Mg3Ge2 (P43212)

The starting structure is a guess, made by putting other elements into a known structure and scaling its cell.

PBEsol: plane-wave DFT (our DFT code), gave the structure
HSE06: hybrid DFT (our DFT code), at the PBEsol geometry
MACE-MPA-0: machine-learned potential, relaxed for itself
r2SCAN: meta-GGA DFT (VASP), at the PBEsol geometry

Computing times, on virtual CPUs of a shared AMD EPYC server
Method | k-points | One run
PBEsol (our DFT code) | 6×6×2 | 75 s on 1 CPU
r2SCAN (VASP) | 6×6×2 | not given
TM (VASP) | 6×6×2 | not given
HSE06 (our DFT code) | 6×6×2 | 1.8 min on 8 CPUs
MACE-MPA-0 | n/a | under 1 s on 1 CPU
One run is the wall time to compute the 20-atom cell from scratch, at fixed geometry with those k-points, plus any analysis of its bands, orbitals and charges, which differs between methods.

PBEsol: This metal's shear constants change too much with the k-mesh or smearing to give. HSE06 tends to make a metal's bands too wide and its moments too large, so a GGA is often nearer to measurement. The density of states is a broadened average over interpolated bands, and can be 20% or more from the value at the Fermi level itself.

data_Mg3Ge2
_symmetry_space_group_name_H-M 'P43212'
_symmetry_Int_Tables_number 96
_cell_length_a 5.306
_cell_length_b 5.306
_cell_length_c 13.927
_cell_angle_alpha 90
_cell_angle_beta 90
_cell_angle_gamma 90
loop_
_atom_site_label
_atom_site_fract_x
_atom_site_fract_y
_atom_site_fract_z
Mg1 0.1344 0.1344 0
Mg2 0.0991 0.3671 0.3841
Ge1 0.1813 0.1048 0.1969

At 0 K, MACE-MPA-0 finds no imaginary vibration in a supercell of 80 atoms.

Property | Method and value
Formation energy (eV/atom) | PBEsol gives −0.158, MACE-MPA-0 gives −0.133
Volume per atom (Å³) | PBEsol gives 19.61, MACE-MPA-0 gives 20.54
Bulk modulus (GPa) | PBEsol gives 54, MACE-MPA-0 gives 44
Density of states within 0.4 eV of E_F (states/eV per atom) | PBEsol gives 0.32, HSE06 gives 0.24, r2SCAN gives 0.27
Highest phonon at Γ (cm⁻¹) | PBEsol gives 282, MACE-MPA-0 gives 260

It has no band gap in PBEsol. It has none in HSE06 either.